Relaxed point defects in BiNbO4 (Pnna)

Each is one defect in a periodic cell, named by the atoms that it adds and removes. Nearby atoms may have rearranged, and its site needn't be the most stable one. Unless it was free, the lattice is the bulk crystal's, which may come from another functional.

Ge in place of one Bi atom (Bi15GeNb16O64, charge +1), relaxed in r2SCAN:
96
Lattice="11.4203 0 0 5.7101 0 -10.0313 0 11.728 0" pbc="T T T"
O 13.415 3.619 -9.967
O 6.587 8.127 -10.003
O 12.295 8.117 -9.937
Ge 7.149 -0.001 -9.667
O 14.729 1.18 -9.616
O 10.972 10.55 -9.591
O 8.731 0.941 -9.456
O 5.567 10.793 -9.428
Bi 12.857 0.001 -8.855
Nb 15.136 2.958 -8.763
Nb 10.559 8.762 -8.761
Nb 9.307 2.893 -8.735
Nb 16.387 8.826 -8.738
Bi 7.134 5.868 -8.626
Bi 12.842 5.866 -8.629
O 9.033 4.688 -7.978
O 5.228 7.037 -7.971
O 14.725 4.722 -7.93
O 10.963 7.004 -7.911
O 13.445 2.229 -7.577
O 15.114 9.51 -7.555
O 10.563 2.207 -7.54
O 7.704 2.308 -7.516
O 6.538 9.408 -7.459
O 12.232 9.501 -7.541
O 4.855 2.276 -7.447
O 9.4 9.432 -7.447
O 6.156 4.734 -7.098
O 11.845 4.683 -7.129
O 8.095 6.977 -7.071
O 13.829 7.029 -7.108
Bi 4.289 5.86 -6.395
Bi 9.968 5.851 -6.391
Nb 12.273 2.924 -6.286
Nb 13.43 8.807 -6.281
Bi 9.945 0.002 -6.155
Nb 6.53 2.944 -6.224
Nb 7.753 8.785 -6.212
Bi 4.349 11.724 -6.157
O 11.851 1.144 -5.477
O 13.868 10.578 -5.464
O 6.155 1.179 -5.375
O 8.141 10.546 -5.363
O 10.604 3.595 -5.023
O 13.454 3.638 -5.022
O 4.879 3.687 -5.04
O 9.422 8.023 -5.044
O 3.702 8.122 -5.037
O 12.275 8.112 -4.976
O 7.733 3.64 -4.935
O 6.583 8.099 -4.873
O 3.291 1.179 -4.679
O 10.989 10.557 -4.66
O 9.004 1.168 -4.598
O 5.278 10.568 -4.581
Bi 12.855 0.004 -3.964
Bi 7.146 0.006 -3.863
Nb 3.718 2.902 -3.775
Nb 9.392 2.946 -3.751
Nb 4.891 8.784 -3.754
Nb 10.558 8.828 -3.774
Bi 12.842 5.869 -3.731
Bi 7.13 5.871 -3.586
O 3.278 4.686 -2.947
O 9.018 4.72 -2.884
O 5.255 7.017 -2.861
O 10.998 7.055 -2.923
O 2.024 2.248 -2.578
O 4.919 2.175 -2.542
O 7.74 2.216 -2.491
O 9.336 9.54 -2.549
O 12.226 9.501 -2.531
O 10.554 2.197 -2.436
O 3.701 9.503 -2.444
O 6.508 9.545 -2.442
O 11.85 4.734 -2.189
O 2.403 6.984 -2.169
O 6.135 4.682 -2.057
O 8.122 7.042 -2.048
Bi 4.269 5.776 -1.394
Bi 9.991 5.947 -1.394
Nb 0.834 3.034 -1.35
Nb 2.02 8.7 -1.347
Nb 6.539 2.903 -1.216
Nb 7.732 8.83 -1.212
Bi 9.981 0.058 -1.096
Bi 4.324 11.655 -1.098
O 0.485 1.18 -0.511
O 2.402 10.534 -0.483
O 6.137 1.118 -0.373
O 8.169 10.591 -0.35
O 4.75 3.443 -0.109
O 9.539 8.265 -0.117
O 2 3.616 -0.009
O 10.614 3.609 -0.039
O 3.674 8.101 -0.038

Ge in place of one Bi atom (Bi15GeNb16O64, atomic moments summing to 0.7 μB), relaxed in r2SCAN:
96
Lattice="11.4203 0 0 5.7101 0 -10.0313 0 11.728 0" pbc="T T T"
O 13.45 3.619 -9.985
O 6.569 8.109 -9.995
O 12.265 8.115 -9.954
O 8.861 1.082 -9.594
O 14.745 1.154 -9.605
O 10.955 10.574 -9.588
O 16.848 10.647 -9.576
Ge 7.148 0.002 -9.408
Bi 12.855 0.001 -8.879
Nb 9.364 2.895 -8.769
Nb 15.139 2.934 -8.761
Nb 10.557 8.788 -8.761
Nb 16.33 8.829 -8.774
Bi 7.133 5.87 -8.648
Bi 12.842 5.867 -8.629
O 9.035 4.708 -7.991
O 5.235 7.022 -7.979
O 14.724 4.712 -7.932
O 10.967 7.018 -7.913
O 13.453 2.228 -7.568
O 15.08 9.495 -7.551
O 10.598 2.218 -7.538
O 7.758 2.306 -7.519
O 6.49 9.42 -7.475
O 12.224 9.507 -7.535
O 4.869 2.264 -7.44
O 9.388 9.446 -7.445
O 6.163 4.72 -7.113
O 11.855 4.689 -7.125
O 8.091 6.995 -7.09
O 13.822 7.026 -7.107
Bi 9.963 5.85 -6.411
Bi 4.296 5.865 -6.414
Nb 6.562 2.939 -6.251
Nb 12.276 2.927 -6.277
Nb 13.424 8.806 -6.274
Bi 4.35 0.005 -6.154
Nb 7.718 8.794 -6.244
Bi 9.943 11.722 -6.155
O 11.858 1.144 -5.467
O 13.859 10.578 -5.456
O 6.164 1.177 -5.382
O 8.129 10.549 -5.373
O 7.745 3.642 -4.952
O 10.607 3.593 -5.034
O 13.462 3.637 -5.011
O 4.895 3.678 -5.035
O 9.4 8.035 -5.041
O 3.692 8.125 -5.045
O 12.26 8.109 -4.974
O 6.562 8.1 -4.904
O 3.304 1.176 -4.663
O 9.006 1.162 -4.601
O 5.274 10.575 -4.581
O 10.974 10.559 -4.645
Bi 12.855 0.003 -3.953
Bi 7.145 0.006 -3.862
Nb 3.722 2.918 -3.775
Nb 4.873 8.793 -3.752
Nb 10.554 8.81 -3.776
Nb 9.407 2.936 -3.748
Bi 12.843 5.868 -3.664
Bi 7.131 5.868 -3.608
O 3.292 4.696 -2.926
O 9.023 4.716 -2.905
O 5.251 7.019 -2.886
O 10.982 7.038 -2.909
O 2.034 2.245 -2.573
O 4.912 2.203 -2.518
O 7.743 2.233 -2.518
O 3.679 9.497 -2.455
O 6.51 9.517 -2.474
O 9.347 9.509 -2.523
O 12.219 9.493 -2.534
O 10.581 2.209 -2.45
O 6.148 4.7 -2.075
O 11.859 4.706 -2.14
O 2.398 7.01 -2.122
O 8.11 7.022 -2.064
Bi 4.276 5.815 -1.385
Bi 9.985 5.91 -1.385
Nb 0.851 2.966 -1.3
Nb 2.005 8.765 -1.297
Nb 6.556 2.922 -1.23
Nb 7.719 8.81 -1.226
Bi 10.012 0.006 -1.095
Bi 4.286 11.711 -1.096
O 0.514 1.123 -0.468
O 6.153 1.144 -0.386
O 2.365 10.593 -0.45
O 8.151 10.567 -0.364
O 4.825 3.54 -0.087
O 9.468 8.166 -0.096
O 2.021 3.629 -0.001
O 10.624 3.588 -0.022
O 3.668 8.119 -0.024

Ge in place of one Bi atom (Bi31GeNb32O128, charge -1), relaxed in r2SCAN:
192
Lattice="11.4203 0 10.0313 -11.4203 0 10.0313 0 -11.728 10.0313" pbc="T T T"
Bi 4.22 -0.023 3.87
O 2.4 -1.183 4.638
O -3.284 -1.15 4.581
O -2.034 -3.622 4.975
O 0.826 -3.654 5.101
O -0.439 -1.161 5.423
Bi 1.428 -0.001 6.147
Nb -0.854 -2.935 6.266
Bi 1.415 -5.867 6.414
O -0.463 -4.708 7.135
O -4.899 -2.232 7.495
O 0.803 -2.23 7.511
O -2.047 -2.24 7.55
O 3.663 -2.241 7.56
O 0.437 -7.041 7.935
O -3.312 -4.712 7.938
O 2.396 -4.715 7.946
Bi -1.431 -5.885 8.644
Nb 0.868 -8.828 8.783
Nb -3.717 -2.932 8.774
Nb 1.995 -2.935 8.779
Bi -1.43 -0.003 8.912
Bi 4.286 -0.002 8.912
Bi 10.022 -0.017 8.924
O 0.527 -10.628 9.583
O -3.314 -1.159 9.627
O 2.407 -1.16 9.626
O 8.117 -1.161 9.622
O -9.079 -1.102 9.585
O -0.788 -8.149 10.015
O 2.046 -8.076 10.036
O -7.772 -3.587 10.016
O -2.052 -3.63 10.006
O 3.661 -3.632 10.01
O -4.912 -3.613 10.057
O 0.808 -3.619 10.067
O 6.514 -3.623 10.06
O -0.456 -1.156 10.443
O 5.26 -1.158 10.441
O -6.196 -1.137 10.474
Bi 1.428 0 11.15
Bi 7.148 -0.005 11.154
Nb -1.99 -8.806 11.3
Nb 3.709 -8.818 11.261
Nb -6.574 -2.926 11.302
Nb -0.865 -2.935 11.286
Nb 4.848 -2.931 11.286
Bi -4.283 -5.865 11.413
Bi 1.438 -5.871 11.414
Bi 7.138 -5.865 11.419
O -2.397 -7.014 12.113
O 3.339 -6.983 12.063
O -6.166 -4.714 12.12
O -0.454 -4.697 12.134
O 5.271 -4.695 12.138
O -3.669 -9.494 12.5
O 4.918 -9.505 12.524
O -4.898 -2.233 12.507
O 0.804 -2.227 12.513
O 6.51 -2.226 12.514
O 9.353 -2.233 12.528
O -0.828 -9.445 12.628
O 2.102 -9.362 12.557
O -10.676 -2.369 12.571
O -7.741 -2.289 12.628
O -2.05 -2.234 12.568
O 3.659 -2.231 12.565
O -5.252 -7.028 12.937
O 6.16 -7.03 12.941
O -3.314 -4.704 12.941
O 2.404 -4.698 12.941
O 8.111 -4.706 12.948
O 0.461 -7.001 12.962
O -9.031 -4.731 12.968
Bi 4.278 -5.876 13.637
Bi -7.143 -5.866 13.656
Bi -1.425 -5.867 13.656
Nb -4.847 -8.795 13.79
Nb 0.873 -8.783 13.804
Nb 6.565 -8.811 13.785
Nb -9.438 -2.947 13.807
Nb -3.718 -2.936 13.791
Nb 1.991 -2.932 13.789
Nb 7.71 -2.92 13.785
Bi -1.362 -11.71 13.898
Bi -1.432 -0.002 13.926
Bi 4.291 -0.003 13.925
O -5.251 -10.571 14.633
O 6.142 -10.584 14.609
O -3.31 -1.163 14.638
O 2.407 -1.159 14.637
O 0.46 -10.55 14.663
O -6.514 -8.105 15.01
O -0.804 -8.057 15.049
O 4.89 -8.113 15.003
O -2.05 -3.629 15.013
O 3.663 -3.621 15.02
O -3.658 -8.101 15.067
O 2.033 -8.075 15.121
O 7.748 -8.116 15.071
O -7.758 -3.679 15.053
O -4.906 -3.628 15.072
O 0.803 -3.627 15.067
O 6.529 -3.612 15.078
O -2.383 -10.559 15.426
O 3.294 -10.568 15.45
O -6.182 -1.171 15.433
O -0.453 -1.159 15.452
O 5.266 -1.154 15.456
Bi -4.254 -11.726 16.144
Bi -4.31 -0.004 16.146
Bi 1.429 0 16.163
Nb -7.701 -8.798 16.297
Nb -1.989 -8.794 16.3
Nb 3.71 -8.796 16.297
Nb 9.426 -8.807 16.299
Nb -6.575 -2.938 16.302
Nb -0.864 -2.934 16.298
Nb 4.851 -2.926 16.298
Bi -4.283 -5.865 16.432
Bi 1.439 -5.859 16.446
Bi 7.138 -5.864 16.433
O -8.106 -7.022 17.138
O 9.013 -7.029 17.138
O -0.457 -4.706 17.143
O 5.264 -4.699 17.144
O -2.415 -7.025 17.155
O 3.319 -7.02 17.159
O -6.149 -4.705 17.161
O -9.37 -9.484 17.502
O -3.666 -9.499 17.519
O 2.051 -9.496 17.535
O 7.753 -9.494 17.521
O -4.899 -2.231 17.523
O 0.803 -2.243 17.512
O -6.516 -9.5 17.573
O -0.808 -9.494 17.586
O 4.902 -9.493 17.577
O 10.608 -9.503 17.584
O -2.05 -2.234 17.575
O 3.669 -2.229 17.586
O -5.257 -7.029 17.953
O 0.457 -7.018 17.973
O 6.165 -7.02 17.965
O -3.311 -4.705 17.956
O 2.416 -4.689 17.971
Bi -7.133 -5.878 18.679
Bi -1.436 -5.854 18.68
Bi 4.283 -5.846 18.675
Nb -4.85 -8.798 18.808
Nb 0.86 -8.794 18.81
Nb 6.572 -8.798 18.805
Nb -3.714 -2.933 18.81
Nb 1.989 -2.899 18.817
Bi -7.156 -11.72 18.95
O -5.262 -10.571 19.653
O 0.451 -10.573 19.652
O 6.171 -10.573 19.654
O -6.517 -8.1 20.008
O -0.806 -8.104 20.038
O 4.908 -8.104 20.034
O -2.05 -3.639 20.011
O -3.66 -8.106 20.086
O 2.049 -8.11 20.093
O 7.77 -8.114 20.083
O 0.817 -3.651 20.079
O -8.168 -10.535 20.425
O -0.413 -1.206 20.427
O -2.407 -10.572 20.468
O 3.31 -10.573 20.47
O 9.052 -10.592 20.501
Ge -9.962 -11.707 20.92
Bi -4.292 -11.725 21.187
Nb -1.993 -8.801 21.318
Nb 3.72 -8.796 21.317
Nb -0.855 -2.908 21.289
Bi 1.413 -5.854 21.445
O -0.483 -4.75 22.094
O -2.416 -7.036 22.166
O 3.311 -7.032 22.16
O -3.658 -9.503 22.54
O 2.051 -9.502 22.539
O -0.805 -9.505 22.593
O 4.904 -9.499 22.597
O 0.448 -7.038 22.967
Bi -1.423 -5.856 23.664
Nb 0.865 -8.798 23.819
O 0.452 -10.574 24.665
O -0.806 -8.115 25.048
O 2.055 -8.1 25.092
O -2.412 -10.575 25.483
O 3.309 -10.571 25.478
